Relaxed structures from a DFT study of Si(nPr)Cl3 adsorbed on Ru(0001), with a quarter layer of O in hcp hollows (2×2)

They can include metastable forms and reference structures, such as a clean host or a free molecule. Learned potentials proposed many of the starting structures, and made any amorphous part.

A slab (C3Cl3H7O4Ru64Si), relaxed in r2SCAN+rVV10 with the first 32 atoms held:
82
Lattice="10.788 0 0 -5.394 9.3427 0 0 0 28" pbc="T T F"
Ru 0 1.557 5
Ru 2.697 1.557 5
Ru 5.394 1.557 5
Ru 8.091 1.557 5
Ru -1.349 3.893 5
Ru 1.349 3.893 5
Ru 4.045 3.893 5
Ru 6.743 3.893 5
Ru -2.697 6.229 5
Ru 0 6.229 5
Ru 2.697 6.229 5
Ru 5.394 6.229 5
Ru -4.045 8.564 5
Ru -1.349 8.564 5
Ru 1.349 8.564 5
Ru 4.045 8.564 5
Ru 1.349 0.779 7.126
Ru 4.045 0.779 7.126
Ru 6.743 0.779 7.126
Ru 9.44 0.779 7.126
Ru 0 3.114 7.126
Ru 2.697 3.114 7.126
Ru 5.394 3.114 7.126
Ru 8.091 3.114 7.126
Ru -1.349 5.45 7.126
Ru 1.349 5.45 7.126
Ru 4.045 5.45 7.126
Ru 6.743 5.45 7.126
Ru -2.697 7.786 7.126
Ru 0 7.786 7.126
Ru 2.697 7.786 7.126
Ru 5.394 7.786 7.126
Ru 0.003 1.545 9.226
Ru 8.105 1.543 9.248
Ru 5.396 1.566 9.224
Ru 4.035 3.909 9.236
Ru 6.75 3.913 9.243
Ru -2.686 6.216 9.226
Ru 2.699 6.224 9.234
Ru -1.366 8.575 9.246
Ru 1.369 8.561 9.226
Ru 2.703 1.536 9.276
Ru -1.334 3.87 9.285
Ru 1.322 3.893 9.269
Ru 0.01 6.208 9.274
Ru 5.405 6.199 9.26
Ru -4.014 8.578 9.275
Ru 4.03 8.582 9.263
Ru 0.006 7.798 11.248
Ru 6.747 0.717 11.284
Ru 9.341 0.701 11.337
Ru 4.072 0.758 11.344
Ru 2.713 3.106 11.305
Ru 8.043 3.076 11.326
Ru 5.378 3.155 11.265
Ru -1.266 5.394 11.329
Ru 5.401 7.785 11.288
Ru -2.676 7.872 11.341
Ru 2.692 7.886 11.313
Ru 1.457 0.699 11.356
Ru -0.004 3.154 11.405
Ru 1.258 5.399 11.395
Ru 4.12 5.418 11.367
Ru 6.701 5.429 11.391
O 2.664 6.318 12.442
O -0.024 1.414 12.463
O -2.578 6.243 12.474
O 5.577 0.564 13.053
Cl 1.496 3.774 13.334
Cl 5.439 6.412 13.304
Si 5.584 2.194 13.398
Cl 7.717 2.754 13.838
H 3.991 4.453 14.713
H 3.736 1.952 14.889
C 4.708 2.447 15.021
C 4.51 3.886 15.49
H 5.484 4.368 15.623
H 5.254 1.858 15.77
H 2.721 3.518 16.653
C 3.711 3.961 16.785
H 3.576 4.995 17.106
H 4.214 3.421 17.59

A slab (C3Cl3H7O4Ru64Si), relaxed in r2SCAN+rVV10 with the first 32 atoms held:
82
Lattice="10.788 0 0 -5.394 9.3427 0 0 0 28" pbc="T T F"
Ru 0 1.557 5
Ru 2.697 1.557 5
Ru 5.394 1.557 5
Ru 8.091 1.557 5
Ru -1.349 3.893 5
Ru 1.349 3.893 5
Ru 4.045 3.893 5
Ru 6.743 3.893 5
Ru -2.697 6.229 5
Ru 0 6.229 5
Ru 2.697 6.229 5
Ru 5.394 6.229 5
Ru -4.045 8.564 5
Ru -1.349 8.564 5
Ru 1.349 8.564 5
Ru 4.045 8.564 5
Ru 1.349 0.779 7.126
Ru 4.045 0.779 7.126
Ru 6.743 0.779 7.126
Ru 9.44 0.779 7.126
Ru 0 3.114 7.126
Ru 2.697 3.114 7.126
Ru 5.394 3.114 7.126
Ru 8.091 3.114 7.126
Ru -1.349 5.45 7.126
Ru 1.349 5.45 7.126
Ru 4.045 5.45 7.126
Ru 6.743 5.45 7.126
Ru -2.697 7.786 7.126
Ru 0 7.786 7.126
Ru 2.697 7.786 7.126
Ru 5.394 7.786 7.126
Ru 0.007 1.554 9.215
Ru 5.401 1.552 9.213
Ru -2.689 6.224 9.213
Ru 2.703 6.224 9.214
Ru 2.7 1.529 9.276
Ru 8.097 1.527 9.272
Ru -1.317 3.904 9.276
Ru 1.327 3.905 9.278
Ru 4.07 3.904 9.274
Ru 6.719 3.909 9.268
Ru 0.005 6.197 9.275
Ru 5.399 6.199 9.272
Ru -4.018 8.575 9.272
Ru -1.374 8.577 9.268
Ru 1.377 8.575 9.271
Ru 4.02 8.579 9.268
Ru 2.707 3.109 11.315
Ru 8.091 3.114 11.285
Ru 5.4 3.204 11.337
Ru 0 7.787 11.266
Ru 5.393 7.786 11.265
Ru 1.426 0.718 11.36
Ru 3.969 0.72 11.35
Ru 6.825 0.725 11.357
Ru 9.364 0.729 11.359
Ru -0.003 3.201 11.355
Ru -1.261 5.407 11.362
Ru 1.27 5.416 11.359
Ru 4.137 5.413 11.356
Ru 6.666 5.415 11.355
Ru -2.698 7.869 11.363
Ru 2.697 7.874 11.363
O 0.003 1.555 12.493
O 5.392 1.562 12.479
O -2.69 6.22 12.501
O 2.706 6.224 12.493
H 7.889 3.378 13.398
Cl 2.566 3.186 13.929
H 5.595 3.714 13.962
H 9.013 2.451 14.433
C 8.124 3.083 14.448
H 6.752 1.438 14.51
H 8.357 4.025 14.948
C 6.916 2.376 15.042
C 5.658 3.252 14.959
Cl 4.025 0.392 15.062
Si 4.028 2.417 15.236
H 5.71 4.084 15.669
H 7.121 2.114 16.085
Cl 3.272 2.87 17.077

A slab (C3Cl3H7O4Ru64Si), relaxed in r2SCAN+rVV10 with the first 32 atoms held:
82
Lattice="10.788 0 0 -5.394 9.3427 0 0 0 28" pbc="T T F"
Ru 0 1.557 5
Ru 2.697 1.557 5
Ru 5.394 1.557 5
Ru 8.091 1.557 5
Ru -1.349 3.893 5
Ru 1.349 3.893 5
Ru 4.045 3.893 5
Ru 6.743 3.893 5
Ru -2.697 6.229 5
Ru 0 6.229 5
Ru 2.697 6.229 5
Ru 5.394 6.229 5
Ru -4.045 8.564 5
Ru -1.349 8.564 5
Ru 1.349 8.564 5
Ru 4.045 8.564 5
Ru 1.349 0.779 7.126
Ru 4.045 0.779 7.126
Ru 6.743 0.779 7.126
Ru 9.44 0.779 7.126
Ru 0 3.114 7.126
Ru 2.697 3.114 7.126
Ru 5.394 3.114 7.126
Ru 8.091 3.114 7.126
Ru -1.349 5.45 7.126
Ru 1.349 5.45 7.126
Ru 4.045 5.45 7.126
Ru 6.743 5.45 7.126
Ru -2.697 7.786 7.126
Ru 0 7.786 7.126
Ru 2.697 7.786 7.126
Ru 5.394 7.786 7.126
Ru 5.399 1.542 9.218
Ru 0 1.554 9.236
Ru -1.342 3.896 9.243
Ru 1.342 3.906 9.232
Ru -2.683 6.224 9.215
Ru 2.699 6.23 9.225
Ru 2.713 1.531 9.262
Ru 8.086 1.534 9.256
Ru 4.064 3.891 9.284
Ru 6.729 3.895 9.274
Ru 0.015 6.214 9.272
Ru 5.402 6.2 9.272
Ru -4.019 8.559 9.257
Ru -1.371 8.578 9.275
Ru 1.379 8.578 9.278
Ru 4.029 8.571 9.256
Ru 1.352 0.743 11.315
Ru 9.439 0.771 11.334
Ru 2.657 3.101 11.286
Ru 8.124 3.098 11.266
Ru -0.007 3.167 11.28
Ru -1.298 5.423 11.327
Ru 4.14 5.387 11.35
Ru 0.005 7.788 11.277
Ru 5.402 7.771 11.285
Ru 2.699 7.892 11.349
Ru 3.969 0.727 11.359
Ru 6.832 0.729 11.365
Ru 5.403 3.191 11.365
Ru 1.281 5.422 11.392
Ru 6.68 5.379 11.358
Ru -2.68 7.869 11.351
O 5.399 1.541 12.493
O -2.687 6.233 12.493
O 2.761 6.283 12.46
O -0.007 0.962 13.007
Cl 1.404 3.718 13.301
Cl 5.424 7.486 13.872
H 2.816 0.988 13.98
Si -0.04 0.19 14.413
H -2.528 8.674 14.545
C 2.756 0.367 14.883
Cl 8.951 0.481 15.332
H 4.864 0.606 15.307
C 1.379 0.558 15.532
C 3.905 0.734 15.812
H 1.255 1.597 15.863
H 3.83 1.777 16.128
H -4.111 9.279 16.43
H 3.902 0.109 16.708

A slab (C3Cl3H7O4Ru64Si), relaxed in rev-vdW-DF2 with the first 32 atoms held:
82
Lattice="10.8452 0 0 -5.4226 9.3922 0 0 0 28.1484" pbc="T T F"
Ru 0 1.565 5.027
Ru 2.711 1.565 5.027
Ru 5.423 1.565 5.027
Ru 8.134 1.565 5.027
Ru -1.356 3.914 5.027
Ru 1.356 3.914 5.027
Ru 4.066 3.914 5.027
Ru 6.779 3.914 5.027
Ru -2.711 6.262 5.027
Ru 0 6.262 5.027
Ru 2.711 6.262 5.027
Ru 5.423 6.262 5.027
Ru -4.066 8.609 5.027
Ru -1.356 8.609 5.027
Ru 1.356 8.609 5.027
Ru 4.066 8.609 5.027
Ru 1.356 0.783 7.164
Ru 4.066 0.783 7.164
Ru 6.779 0.783 7.164
Ru 9.49 0.783 7.164
Ru 0 3.131 7.164
Ru 2.711 3.131 7.164
Ru 5.423 3.131 7.164
Ru 8.134 3.131 7.164
Ru -1.356 5.479 7.164
Ru 1.356 5.479 7.164
Ru 4.066 5.479 7.164
Ru 6.779 5.479 7.164
Ru -2.711 7.827 7.164
Ru 0 7.827 7.164
Ru 2.711 7.827 7.164
Ru 5.423 7.827 7.164
Ru 2.714 1.54 9.325
Ru 8.139 1.537 9.318
Ru 0.007 1.562 9.265
Ru 5.429 1.561 9.263
Ru -1.327 3.924 9.322
Ru 1.335 3.925 9.325
Ru 4.09 3.924 9.322
Ru 6.755 3.928 9.315
Ru 0.004 6.232 9.321
Ru 5.426 6.234 9.318
Ru -2.704 6.258 9.264
Ru 2.717 6.257 9.265
Ru -4.041 8.62 9.319
Ru -1.38 8.622 9.314
Ru 1.382 8.62 9.317
Ru 4.043 8.624 9.315
Ru 8.133 3.131 11.342
Ru 0 7.828 11.327
Ru 5.421 7.827 11.327
Ru 1.431 0.723 11.419
Ru 3.993 0.726 11.41
Ru 6.86 0.73 11.416
Ru 9.416 0.736 11.419
Ru 2.72 3.126 11.379
Ru -0.007 3.215 11.415
Ru 5.429 3.216 11.398
Ru -1.271 5.435 11.422
Ru 1.278 5.448 11.418
Ru 4.157 5.443 11.416
Ru 6.704 5.444 11.416
Ru -2.713 7.908 11.422
Ru 2.71 7.913 11.422
O 5.423 1.565 12.549
O 0.002 1.563 12.56
O -2.705 6.252 12.568
O 2.721 6.258 12.559
H 8.003 3.303 13.568
Cl 2.54 3.238 13.986
H 5.616 3.712 14.021
H 6.747 1.457 14.699
C 8.143 3.098 14.661
H 9.04 2.472 14.761
C 5.648 3.3 15.048
H 8.332 4.081 15.119
Cl 3.983 0.438 15.18
C 6.896 2.417 15.216
Si 4 2.479 15.329
H 5.683 4.173 15.724
H 7.048 2.18 16.283
Cl 3.221 2.97 17.167

A slab (C3Cl3H7O4Ru64Si), relaxed in vdW-DF2 with the first 32 atoms held:
82
Lattice="11.1785 0 0 -5.5893 9.6809 0 0 0 29.0136" pbc="T T F"
Ru 0 1.613 5.181
Ru 2.795 1.613 5.181
Ru 5.589 1.613 5.181
Ru 8.384 1.613 5.181
Ru -1.398 4.034 5.181
Ru 1.398 4.034 5.181
Ru 4.191 4.034 5.181
Ru 6.987 4.034 5.181
Ru -2.795 6.455 5.181
Ru 0 6.455 5.181
Ru 2.795 6.455 5.181
Ru 5.589 6.455 5.181
Ru -4.191 8.874 5.181
Ru -1.398 8.874 5.181
Ru 1.398 8.874 5.181
Ru 4.191 8.874 5.181
Ru 1.398 0.807 7.384
Ru 4.191 0.807 7.384
Ru 6.987 0.807 7.384
Ru 9.782 0.807 7.384
Ru 0 3.227 7.384
Ru 2.795 3.227 7.384
Ru 5.589 3.227 7.384
Ru 8.384 3.227 7.384
Ru -1.398 5.647 7.384
Ru 1.398 5.647 7.384
Ru 4.191 5.647 7.384
Ru 6.987 5.647 7.384
Ru -2.795 8.068 7.384
Ru 0 8.068 7.384
Ru 2.795 8.068 7.384
Ru 5.589 8.068 7.384
Ru 0.007 1.611 9.543
Ru 5.595 1.609 9.541
Ru -2.788 6.451 9.541
Ru 2.8 6.451 9.542
Ru 2.798 1.583 9.616
Ru 8.389 1.58 9.608
Ru -1.364 4.048 9.611
Ru 1.371 4.048 9.615
Ru 4.218 4.047 9.613
Ru 6.959 4.052 9.602
Ru 0.004 6.419 9.611
Ru 5.593 6.421 9.608
Ru -4.161 8.888 9.61
Ru -1.427 8.891 9.604
Ru 1.429 8.887 9.607
Ru 4.163 8.892 9.604
Ru 2.798 3.226 11.706
Ru 8.382 3.228 11.673
Ru -0.001 8.069 11.668
Ru 5.587 8.068 11.668
Ru 1.49 0.741 11.777
Ru 4.105 0.745 11.769
Ru 7.085 0.748 11.774
Ru 9.693 0.755 11.777
Ru -0.008 3.329 11.774
Ru 5.597 3.331 11.756
Ru -1.3 5.593 11.78
Ru 1.305 5.605 11.775
Ru 4.295 5.6 11.774
Ru 6.9 5.601 11.774
Ru -2.797 8.165 11.778
Ru 2.794 8.17 11.778
O 0.006 1.611 12.902
O 5.595 1.615 12.892
O -2.788 6.447 12.91
O 2.804 6.448 12.901
H 8.302 3.345 14.416
H 5.777 3.614 14.635
Cl 2.647 3.338 14.717
H 6.926 1.428 15.293
C 8.333 3.063 15.479
Cl 4.054 0.401 15.638
H 9.204 2.419 15.622
C 5.788 3.243 15.665
C 7.031 2.342 15.883
Si 4.113 2.448 15.969
H 8.482 3.982 16.052
H 5.832 4.126 16.314
H 7.091 2.038 16.933
Cl 3.465 2.784 17.913

A slab (C3Cl3H7O4Ru64Si), relaxed in rev-vdW-DF2 with the first 32 atoms held:
82
Lattice="10.8452 0 0 -5.4226 9.3922 0 0 0 28.1484" pbc="T T F"
Ru 0 1.565 5.027
Ru 2.711 1.565 5.027
Ru 5.423 1.565 5.027
Ru 8.134 1.565 5.027
Ru -1.356 3.914 5.027
Ru 1.356 3.914 5.027
Ru 4.066 3.914 5.027
Ru 6.779 3.914 5.027
Ru -2.711 6.262 5.027
Ru 0 6.262 5.027
Ru 2.711 6.262 5.027
Ru 5.423 6.262 5.027
Ru -4.066 8.609 5.027
Ru -1.356 8.609 5.027
Ru 1.356 8.609 5.027
Ru 4.066 8.609 5.027
Ru 1.356 0.783 7.164
Ru 4.066 0.783 7.164
Ru 6.779 0.783 7.164
Ru 9.49 0.783 7.164
Ru 0 3.131 7.164
Ru 2.711 3.131 7.164
Ru 5.423 3.131 7.164
Ru 8.134 3.131 7.164
Ru -1.356 5.479 7.164
Ru 1.356 5.479 7.164
Ru 4.066 5.479 7.164
Ru 6.779 5.479 7.164
Ru -2.711 7.827 7.164
Ru 0 7.827 7.164
Ru 2.711 7.827 7.164
Ru 5.423 7.827 7.164
Ru 2.717 1.545 9.325
Ru 0.003 1.555 9.275
Ru 5.425 1.573 9.273
Ru 8.147 1.552 9.298
Ru -1.342 3.892 9.333
Ru 1.332 3.912 9.317
Ru 4.056 3.93 9.284
Ru 6.788 3.934 9.292
Ru 0.008 6.242 9.322
Ru 5.433 6.234 9.307
Ru -2.701 6.25 9.275
Ru 2.714 6.257 9.283
Ru -4.037 8.623 9.322
Ru -1.372 8.619 9.295
Ru 1.375 8.607 9.276
Ru 4.052 8.627 9.309
Ru 6.78 0.724 11.344
Ru 5.408 3.172 11.324
Ru 0.006 7.837 11.31
Ru 5.429 7.827 11.35
Ru 1.459 0.705 11.415
Ru 9.396 0.708 11.395
Ru 4.097 0.767 11.403
Ru 2.729 3.122 11.368
Ru 8.087 3.094 11.388
Ru -1.273 5.424 11.391
Ru 4.139 5.447 11.425
Ru 6.739 5.459 11.449
Ru -2.691 7.913 11.401
Ru 2.705 7.928 11.374
Ru -0.004 3.174 11.463
Ru 1.266 5.431 11.452
O -0.024 1.429 12.533
O -2.592 6.278 12.544
O 2.677 6.352 12.51
O 5.604 0.573 13.12
Cl 1.521 3.788 13.396
Cl 5.466 6.447 13.363
Si 5.609 2.219 13.471
Cl 7.774 2.777 13.893
H 4.055 4.487 14.868
H 3.781 1.98 15.019
C 4.77 2.463 15.13
C 4.612 3.904 15.619
H 5.604 4.379 15.705
H 5.337 1.854 15.858
H 2.875 3.546 16.884
C 3.883 3.982 16.96
H 3.775 5.024 17.293
H 4.428 3.431 17.741

A slab (C3Cl3H7O4Ru64Si), relaxed in vdW-DF2 with the first 32 atoms held:
82
Lattice="11.1785 0 0 -5.5893 9.6809 0 0 0 29.0136" pbc="T T F"
Ru 0 1.613 5.181
Ru 2.795 1.613 5.181
Ru 5.589 1.613 5.181
Ru 8.384 1.613 5.181
Ru -1.398 4.034 5.181
Ru 1.398 4.034 5.181
Ru 4.191 4.034 5.181
Ru 6.987 4.034 5.181
Ru -2.795 6.455 5.181
Ru 0 6.455 5.181
Ru 2.795 6.455 5.181
Ru 5.589 6.455 5.181
Ru -4.191 8.874 5.181
Ru -1.398 8.874 5.181
Ru 1.398 8.874 5.181
Ru 4.191 8.874 5.181
Ru 1.398 0.807 7.384
Ru 4.191 0.807 7.384
Ru 6.987 0.807 7.384
Ru 9.782 0.807 7.384
Ru 0 3.227 7.384
Ru 2.795 3.227 7.384
Ru 5.589 3.227 7.384
Ru 8.384 3.227 7.384
Ru -1.398 5.647 7.384
Ru 1.398 5.647 7.384
Ru 4.191 5.647 7.384
Ru 6.987 5.647 7.384
Ru -2.795 8.068 7.384
Ru 0 8.068 7.384
Ru 2.795 8.068 7.384
Ru 5.589 8.068 7.384
Ru 0.005 1.604 9.551
Ru 2.806 1.588 9.613
Ru 5.592 1.625 9.563
Ru 8.395 1.596 9.589
Ru -1.382 4.01 9.628
Ru 1.371 4.03 9.604
Ru 4.184 4.048 9.567
Ru 6.994 4.055 9.581
Ru -2.786 6.441 9.553
Ru 0.007 6.425 9.608
Ru 2.799 6.447 9.558
Ru 5.599 6.425 9.599
Ru -4.16 8.892 9.614
Ru -1.416 8.887 9.581
Ru 1.418 8.869 9.561
Ru 4.173 8.896 9.598
Ru 0.002 8.07 11.643
Ru 7.005 0.729 11.707
Ru 2.814 3.219 11.707
Ru 8.333 3.192 11.731
Ru 5.574 3.298 11.689
Ru -1.292 5.578 11.745
Ru 5.594 8.07 11.692
Ru 2.78 8.185 11.725
Ru 1.529 0.722 11.772
Ru 9.662 0.724 11.752
Ru 4.212 0.781 11.76
Ru -0.003 3.288 11.81
Ru 1.29 5.591 11.791
Ru 4.278 5.6 11.766
Ru 6.93 5.62 11.797
Ru -2.764 8.172 11.752
O 2.765 6.532 12.826
O -0.023 1.473 12.851
O -2.676 6.468 12.866
O 5.803 0.735 13.524
Cl 5.648 6.79 13.85
Si 5.806 2.37 13.918
Cl 1.723 3.796 13.893
Cl 7.989 2.913 14.374
H 4.278 4.681 15.34
H 3.937 2.175 15.451
C 4.93 2.623 15.576
C 4.801 4.077 16.085
H 5.797 4.517 16.203
H 5.47 2.001 16.302
H 3.026 3.757 17.315
C 4.038 4.156 17.422
H 3.959 5.19 17.763
H 4.547 3.581 18.201
